Relaxed structures from a DFT study of Sn(NMe2)4 adsorbed on bare InP(110)

They can include metastable forms and reference structures, such as a clean host or a free molecule. Learned potentials proposed many of the starting structures, and made any amorphous part.

A slab (C8H24In30N4P30Sn), relaxed in r2SCAN+rVV10 with the first 24 atoms held:
97
Lattice="12.4857 0 0 0 11.7716 0 0 0 33" pbc="T T F"
P 2.082 1.655 5
P 6.243 1.657 5.001
P 10.404 1.655 5
P 2.081 7.543 5.002
P 6.243 7.545 5.001
P 10.405 7.543 5.002
In 0 0.414 5.651
In 4.163 0.413 5.651
In 8.323 0.413 5.651
In 0 6.3 5.651
In 4.162 6.301 5.651
In 8.323 6.301 5.651
In 2.083 2.927 7.23
In 6.243 2.928 7.231
In 10.403 2.927 7.23
In 2.08 8.813 7.234
In 6.243 8.815 7.232
In 10.406 8.813 7.234
P 0 4.403 7.308
P 4.162 4.407 7.311
P 8.323 4.407 7.311
P 0 10.293 7.313
P 4.161 10.292 7.313
P 8.325 10.292 7.313
P 2.084 1.465 9.359
P 6.24 1.478 9.387
P 10.402 1.475 9.366
In 0.005 5.911 9.366
In 4.16 5.929 9.367
In 8.327 5.935 9.363
P 2.075 7.411 9.39
P 6.243 7.422 9.406
P 10.417 7.407 9.387
In 8.323 11.744 9.434
In 12.483 11.753 9.403
In 4.163 11.735 9.452
In 6.256 3.04 11.42
P 0.017 4.407 11.408
P 4.126 4.401 11.411
P 8.367 4.42 11.402
In 2.075 2.889 11.479
In 10.428 2.925 11.475
P 8.336 10.275 11.531
P 12.477 10.293 11.511
In 2.075 8.804 11.561
In 6.237 8.796 11.605
In 10.401 8.791 11.561
P 4.146 10.275 11.563
In 12.481 0.473 13.116
In 4.106 6.244 13.101
In 12.482 6.248 13.11
In 8.349 6.208 13.158
In 8.505 0.294 13.326
In 4.024 0.221 13.444
P 6.223 1.456 13.403
P 2.04 1.745 13.735
P 10.46 1.791 13.743
P 6.221 7.387 13.763
P 2.057 7.503 13.79
P 10.414 7.493 13.789
H 6.619 3.832 14.624
H 6.859 9.9 14.662
H 8.28 4.39 14.929
H 8.502 9.363 15.013
H 4.951 9.521 15.226
C 7.345 4.014 15.421
C 7.676 9.987 15.375
N 8.105 11.385 15.478
N 4.506 11.569 15.604
H 3.331 9.827 15.848
Sn 6.54 1.051 15.948
C 4.382 10.138 15.922
H 6.978 4.842 16.049
H 10.063 10.828 16.026
N 7.61 2.827 16.168
H 2.558 0.219 16.345
H 3.643 1.608 16.304
H 7.34 9.567 16.33
H 9.644 0.744 16.376
C 9.265 11.494 16.375
C 3.597 0.532 16.496
H 9.481 3.387 16.936
H 4.716 9.916 16.94
C 8.483 3.09 17.293
H 9.002 11.207 17.399
H 3.86 0.353 17.544
H 8.588 2.204 17.917
H 8.108 3.908 17.928
N 6.436 0.825 17.991
H 6.699 10.514 18.049
H 5.966 2.852 18.249
C 6.319 11.328 18.666
C 5.924 1.909 18.797
H 5.284 11.078 18.956
H 4.881 1.746 19.116
H 6.911 11.339 19.594
H 6.526 2.029 19.711

A slab (C8H24In30N4P30Sn), relaxed in r2SCAN+rVV10 with the first 24 atoms held:
97
Lattice="12.4857 0 0 0 11.7716 0 0 0 33" pbc="T T F"
P 2.082 1.655 5
P 6.243 1.657 5.001
P 10.404 1.655 5
P 2.081 7.543 5.002
P 6.243 7.545 5.001
P 10.405 7.543 5.002
In 0 0.414 5.651
In 4.163 0.413 5.651
In 8.323 0.413 5.651
In 0 6.3 5.651
In 4.162 6.301 5.651
In 8.323 6.301 5.651
In 2.083 2.927 7.23
In 6.243 2.928 7.231
In 10.403 2.927 7.23
In 2.08 8.813 7.234
In 6.243 8.815 7.232
In 10.406 8.813 7.234
P 0 4.403 7.308
P 4.162 4.407 7.311
P 8.323 4.407 7.311
P 0 10.293 7.313
P 4.161 10.292 7.313
P 8.325 10.292 7.313
In 0.001 0.047 9.366
In 4.162 0.034 9.367
In 8.322 0.045 9.367
P 2.087 1.527 9.389
P 6.238 1.528 9.391
P 10.403 1.54 9.41
In 12.484 5.846 9.444
In 4.164 5.866 9.402
In 8.324 5.852 9.44
P 2.077 7.35 9.363
P 6.246 7.358 9.367
P 10.406 7.355 9.368
In 10.406 8.889 11.416
P 0.031 10.286 11.402
P 4.154 10.292 11.402
P 8.295 10.287 11.406
P 4.163 4.399 11.509
In 2.09 8.789 11.475
In 6.224 8.805 11.479
In 2.077 2.914 11.565
In 6.252 2.917 11.567
In 10.405 2.928 11.603
P 0.015 4.4 11.565
P 8.31 4.412 11.562
In 0.04 0.339 13.109
In 8.301 0.34 13.115
In 4.161 0.356 13.106
In 4.155 6.348 13.112
In 0.114 6.173 13.399
In 8.197 6.231 13.354
P 10.419 7.421 13.459
P 2.125 7.645 13.734
P 6.176 7.659 13.741
P 10.416 1.508 13.762
P 2.095 1.601 13.789
P 6.234 1.593 13.785
H 9.579 3.923 14.707
H 9.069 9.485 14.733
H 7.881 3.642 15.087
H 11.529 3.706 15.074
H 11.556 9.601 15.185
C 8.798 4.134 15.436
N 8.571 5.585 15.548
H 0.73 3.804 15.565
N 12.206 5.655 15.599
C 12.21 4.191 15.771
C 8.94 9.451 15.835
H 8.005 8.925 16.039
H 6.563 5.304 16.126
Sn 10.313 6.786 16.115
H 8.829 10.486 16.185
H 1.713 5.79 16.3
C 11.264 9.606 16.256
H 9.076 3.664 16.384
H 0.809 7.3 16.384
C 7.459 5.825 16.482
C 0.729 6.219 16.513
H 7.228 6.888 16.542
N 10.058 8.843 16.526
H 11.102 10.653 16.54
H 11.944 3.894 16.789
H 12.107 9.226 16.841
H 7.704 5.461 17.485
H 0.473 5.998 17.556
H 10.059 4.242 17.944
N 10.306 6.328 18.121
C 10.398 4.991 18.658
H 10.611 8.311 18.721
H 11.422 4.717 18.968
C 10.737 7.301 19.105
H 11.789 7.158 19.409
H 9.766 4.9 19.554
H 10.128 7.206 20.016

A slab (C8H24In30N4P30Sn), relaxed in r2SCAN+rVV10 with the first 24 atoms held:
97
Lattice="12.4857 0 0 0 11.7716 0 0 0 33" pbc="T T F"
P 2.082 1.655 5
P 6.243 1.657 5.001
P 10.404 1.655 5
P 2.081 7.543 5.002
P 6.243 7.545 5.001
P 10.405 7.543 5.002
In 0 0.414 5.651
In 4.163 0.413 5.651
In 8.323 0.413 5.651
In 0 6.3 5.651
In 4.162 6.301 5.651
In 8.323 6.301 5.651
In 2.083 2.927 7.23
In 6.243 2.928 7.231
In 10.403 2.927 7.23
In 2.08 8.813 7.234
In 6.243 8.815 7.232
In 10.406 8.813 7.234
P 0 4.403 7.308
P 4.162 4.407 7.311
P 8.323 4.407 7.311
P 0 10.293 7.313
P 4.161 10.292 7.313
P 8.325 10.292 7.313
In 4.163 0.046 9.367
In 8.323 0.034 9.367
In 12.483 0.045 9.367
P 2.08 1.539 9.409
P 6.248 1.527 9.389
P 10.399 1.528 9.391
In 0.001 5.849 9.437
In 4.161 5.849 9.446
In 8.325 5.866 9.402
P 2.081 7.354 9.369
P 6.24 7.351 9.361
P 10.408 7.356 9.368
In 2.081 8.887 11.418
P 4.192 10.283 11.401
P 8.316 10.291 11.402
P 12.456 10.286 11.406
P 8.324 4.399 11.508
In 6.252 8.788 11.475
In 10.385 8.804 11.479
In 2.082 2.927 11.601
In 6.238 2.913 11.566
In 10.414 2.917 11.566
P 4.176 4.4 11.565
P 12.473 4.411 11.56
In 4.202 0.337 13.107
In 12.463 0.34 13.114
In 8.324 0.355 13.105
In 8.315 6.346 13.112
In 4.272 6.174 13.399
In 12.359 6.229 13.353
P 2.094 7.424 13.465
P 6.285 7.644 13.734
P 10.337 7.656 13.741
P 2.093 1.505 13.76
P 6.257 1.599 13.788
P 10.396 1.593 13.784
H 1.264 3.921 14.702
H 0.738 9.478 14.749
H 12.052 3.629 15.072
H 3.213 3.695 15.072
H 3.22 9.6 15.223
C 0.478 4.124 15.428
H 4.904 3.805 15.544
N 0.244 5.573 15.545
N 3.88 5.648 15.597
C 3.898 4.184 15.763
C 0.598 9.429 15.849
H 12.151 8.892 16.037
H 10.723 5.279 16.121
Sn 1.985 6.77 16.12
H 0.475 10.459 16.211
H 5.875 5.797 16.295
C 2.918 9.594 16.291
H 0.754 3.653 16.376
H 4.958 7.299 16.384
C 11.616 5.804 16.479
C 4.886 6.217 16.511
H 11.378 6.867 16.541
N 1.714 8.821 16.544
H 2.746 10.638 16.581
H 3.648 3.881 16.784
H 3.757 9.215 16.881
H 11.863 5.44 17.481
H 4.634 5.993 17.553
H 1.767 4.208 17.927
N 1.98 6.296 18.122
C 2.088 4.957 18.65
H 2.25 8.279 18.741
H 3.114 4.697 18.967
C 2.389 7.268 19.117
H 3.441 7.139 19.427
H 1.45 4.848 19.539
H 1.777 7.154 20.023

A slab (C8H24In30N4P30Sn), relaxed in r2SCAN+rVV10 with the first 24 atoms held:
97
Lattice="12.4857 0 0 0 11.7716 0 0 0 33" pbc="T T F"
P 2.082 1.655 5
P 6.243 1.657 5.001
P 10.404 1.655 5
P 2.081 7.543 5.002
P 6.243 7.545 5.001
P 10.405 7.543 5.002
In 0 0.414 5.651
In 4.163 0.413 5.651
In 8.323 0.413 5.651
In 0 6.3 5.651
In 4.162 6.301 5.651
In 8.323 6.301 5.651
In 2.083 2.927 7.23
In 6.243 2.928 7.231
In 10.403 2.927 7.23
In 2.08 8.813 7.234
In 6.243 8.815 7.232
In 10.406 8.813 7.234
P 0 4.403 7.308
P 4.162 4.407 7.311
P 8.323 4.407 7.311
P 0 10.293 7.313
P 4.161 10.292 7.313
P 8.325 10.292 7.313
P 2.082 1.466 9.359
P 6.24 1.477 9.386
P 10.401 1.474 9.366
In 0.002 5.911 9.366
In 4.159 5.929 9.368
In 8.325 5.934 9.364
P 2.072 7.409 9.388
P 6.242 7.422 9.406
P 10.414 7.407 9.387
In 4.161 11.736 9.45
In 8.322 11.743 9.435
In 12.481 11.753 9.403
In 6.251 3.037 11.421
P 0.013 4.406 11.408
P 4.124 4.402 11.413
P 8.363 4.419 11.404
In 2.073 2.891 11.479
In 10.424 2.924 11.474
P 8.335 10.277 11.536
P 12.473 10.294 11.512
In 2.07 8.803 11.559
In 6.237 8.799 11.603
In 10.399 8.79 11.563
P 4.142 10.272 11.556
In 12.477 0.474 13.117
In 4.106 6.247 13.102
In 12.48 6.246 13.11
In 8.347 6.207 13.16
In 8.499 0.294 13.335
In 4.014 0.216 13.435
P 6.215 1.447 13.399
P 2.036 1.746 13.734
P 10.456 1.792 13.743
P 6.221 7.392 13.762
P 2.054 7.503 13.789
P 10.412 7.49 13.79
H 6.567 3.827 14.612
H 6.907 9.866 14.694
H 8.217 4.403 14.939
H 8.563 9.388 15.067
H 4.984 9.52 15.185
C 7.278 4.022 15.42
C 7.714 9.991 15.412
N 8.102 11.404 15.497
N 4.494 11.552 15.592
H 3.362 9.779 15.821
Sn 6.508 1.048 15.949
C 4.405 10.114 15.892
H 6.893 4.852 16.034
H 10.073 10.915 16.062
N 7.541 2.845 16.183
H 2.535 0.149 16.329
H 3.592 1.56 16.317
H 9.599 0.818 16.394
H 7.384 9.577 16.371
C 9.252 11.557 16.399
C 3.567 0.481 16.491
H 4.753 9.888 16.905
H 9.387 3.442 16.983
C 8.388 3.128 17.322
H 8.991 11.271 17.424
H 3.828 0.29 17.537
H 7.986 3.942 17.946
N 6.386 0.823 17.991
H 8.497 2.247 17.952
H 6.705 10.52 18.062
H 5.86 2.838 18.237
C 6.295 11.326 18.67
C 5.838 1.896 18.788
H 5.263 11.049 18.949
H 4.797 1.707 19.097
H 6.874 11.357 19.606
H 6.427 2.035 19.708

A slab (C8H24In30N4P30Sn), relaxed in r2SCAN+rVV10 with the first 24 atoms held:
97
Lattice="12.4857 0 0 0 11.7716 0 0 0 33" pbc="T T F"
P 2.082 1.655 5
P 6.243 1.657 5.001
P 10.404 1.655 5
P 2.081 7.543 5.002
P 6.243 7.545 5.001
P 10.405 7.543 5.002
In 0 0.414 5.651
In 4.163 0.413 5.651
In 8.323 0.413 5.651
In 0 6.3 5.651
In 4.162 6.301 5.651
In 8.323 6.301 5.651
In 2.083 2.927 7.23
In 6.243 2.928 7.231
In 10.403 2.927 7.23
In 2.08 8.813 7.234
In 6.243 8.815 7.232
In 10.406 8.813 7.234
P 0 4.403 7.308
P 4.162 4.407 7.311
P 8.323 4.407 7.311
P 0 10.293 7.313
P 4.161 10.292 7.313
P 8.325 10.292 7.313
P 6.243 7.332 9.348
In 0.001 0.029 9.379
In 4.148 0.054 9.359
In 8.338 0.054 9.358
P 2.074 1.546 9.402
P 6.243 1.539 9.405
P 10.412 1.546 9.402
In 4.154 5.844 9.45
In 8.333 5.844 9.45
In 0.001 5.858 9.401
P 2.084 7.344 9.361
P 10.403 7.343 9.359
In 6.243 8.891 11.352
P 0.002 10.211 11.37
P 4.128 10.278 11.379
P 8.359 10.277 11.377
P 0.001 4.394 11.508
In 2.094 8.745 11.498
In 10.395 8.745 11.495
In 2.108 2.939 11.586
In 6.245 2.945 11.582
In 10.38 2.94 11.587
P 4.177 4.459 11.611
P 8.311 4.46 11.612
In 0.002 0.287 13.037
In 8.359 0.349 13.064
In 4.132 0.351 13.067
In 0 6.314 13.137
P 6.242 7.516 13.49
In 4.078 6.111 13.586
In 8.409 6.115 13.584
P 2.044 1.54 13.749
P 6.247 1.516 13.719
P 10.445 1.54 13.749
P 2.035 7.598 13.761
P 10.452 7.601 13.759
H 5.009 10.201 14.84
H 7.442 10.224 14.821
N 6.244 8.479 14.925
H 4.774 3.324 14.988
H 7.745 3.327 14.998
H 4.141 8.664 15.022
H 8.343 8.703 14.988
H 3.046 3.666 15.182
H 9.469 3.693 15.191
C 5.046 9.199 15.308
C 7.433 9.222 15.289
C 4.041 3.851 15.603
C 8.471 3.866 15.61
N 4.338 5.29 15.647
N 8.155 5.301 15.648
H 2.311 5.714 16.154
H 10.177 5.751 16.154
H 5.045 9.346 16.393
H 7.449 9.369 16.374
C 3.324 5.907 16.525
C 9.161 5.935 16.523
H 6.26 2.512 16.627
H 4.058 3.422 16.609
H 8.459 3.441 16.618
H 3.46 6.987 16.589
H 9.014 7.015 16.58
Sn 6.245 5.841 16.916
H 3.393 5.486 17.538
H 9.097 5.52 17.539
C 6.259 2.68 17.703
N 6.252 4.085 18.032
H 5.378 2.162 18.119
H 7.145 2.17 18.119
C 6.249 4.279 19.467
H 6.243 5.344 19.72
H 5.366 3.822 19.942
H 7.136 3.832 19.944

A slab (C8H24In30N4P30Sn), relaxed in r2SCAN+rVV10 with the first 24 atoms held:
97
Lattice="12.4857 0 0 0 11.7716 0 0 0 33" pbc="T T F"
P 2.082 1.655 5
P 6.243 1.657 5.001
P 10.404 1.655 5
P 2.081 7.543 5.002
P 6.243 7.545 5.001
P 10.405 7.543 5.002
In 0 0.414 5.651
In 4.163 0.413 5.651
In 8.323 0.413 5.651
In 0 6.3 5.651
In 4.162 6.301 5.651
In 8.323 6.301 5.651
In 2.083 2.927 7.23
In 6.243 2.928 7.231
In 10.403 2.927 7.23
In 2.08 8.813 7.234
In 6.243 8.815 7.232
In 10.406 8.813 7.234
P 0 4.403 7.308
P 4.162 4.407 7.311
P 8.323 4.407 7.311
P 0 10.293 7.313
P 4.161 10.292 7.313
P 8.325 10.292 7.313
P 6.242 7.357 9.324
In 0.004 0.076 9.365
P 2.097 1.572 9.416
P 10.399 1.576 9.414
In 4.134 5.931 9.393
In 8.353 5.933 9.391
In 12.484 5.864 9.401
P 2.045 7.394 9.381
P 10.443 7.389 9.367
In 4.071 11.711 9.383
In 8.423 11.729 9.379
P 6.242 1.304 9.501
In 6.283 8.806 11.412
P 4.138 10.183 11.39
P 8.391 10.209 11.362
P 0.011 10.326 11.392
P 12.456 4.456 11.541
In 2.039 8.795 11.548
In 10.463 8.801 11.52
In 2.084 3.003 11.591
In 10.342 2.966 11.614
P 4.003 4.715 11.616
P 8.496 4.753 11.631
P 6.256 1.431 11.716
In 6.259 3.832 12.219
In 4.167 0.391 12.911
In 8.187 0.231 13.12
In 12.43 0.397 13.09
In 12.482 6.383 13.191
In 4.077 6.484 13.466
In 8.435 6.535 13.492
P 2.092 1.59 13.722
P 10.289 1.563 13.739
P 6.236 7.755 13.672
P 1.964 7.763 13.885
P 10.551 7.812 13.873
H 6.571 10.237 14.358
C 6.762 11.266 14.675
N 5.435 0.145 14.839
H 3.377 3.62 14.921
H 9.255 3.744 15.089
Sn 6.287 4.253 15.098
H 5.566 1.097 15.189
N 4.453 5.354 15.492
N 8.075 5.465 15.502
H 4.409 10.194 15.467
H 2.389 4.923 15.586
H 7.26 11.211 15.648
C 3.35 4.401 15.684
C 9.195 4.565 15.809
H 10.14 5.121 15.759
C 4.609 11.201 15.836
H 7.815 1.757 15.86
H 3.663 11.728 15.977
H 5.129 7.184 16.295
H 7.244 7.24 16.287
C 4.404 6.403 16.523
H 3.408 6.861 16.526
C 7.98 6.483 16.557
N 6.275 2.938 16.7
H 3.371 3.915 16.666
H 8.948 6.983 16.676
C 7.352 1.975 16.826
H 9.108 4.14 16.815
H 5.136 11.127 16.792
H 6.974 1.028 17.241
H 8.153 2.315 17.5
H 4.6 6.013 17.527
H 7.708 6.033 17.521
H 4.981 4.043 17.942
C 5.785 3.314 18.011
H 5.387 2.434 18.535
H 6.575 3.74 18.652
